Relaxed crystal structures

Zr3TiN4 (Cmmm), relaxed in r2SCAN:
{"group": "Cmmm", "cell": {"a": 6.372, "b": 9.012, "c": 3.194}, "sites": [["Zr", "2a", 0, 0, 0], ["Zr", "4f", 0.25, 0.25, 0.5], ["Ti", "2b", 0.5, 0, 0], ["N", "4h", 0.2604, 0, 0.5], ["N", "4i", 0, 0.2553, 0]]}

Zr5C3N2 (R-3m), relaxed in r2SCAN:
{"group": "R-3m", "cell": {"a": 3.296, "c": 40.453}, "sites": [["Zr", "3a", 0, 0, 0], ["Zr", "6c", 0, 0, 0.1994], ["Zr", "6c", 0, 0, 0.3995], ["C", "3b", 0, 0, 0.5], ["C", "6c", 0, 0, 0.2988], ["N", "6c", 0, 0, 0.1002]]}

Zr3TiC4 (Cmmm), relaxed in r2SCAN:
{"group": "Cmmm", "cell": {"a": 6.539, "b": 9.246, "c": 3.275}, "sites": [["Zr", "2a", 0, 0, 0], ["Zr", "4f", 0.25, 0.25, 0.5], ["Ti", "2b", 0.5, 0, 0], ["C", "4h", 0.2595, 0, 0.5], ["C", "4i", 0, 0.2547, 0]]}
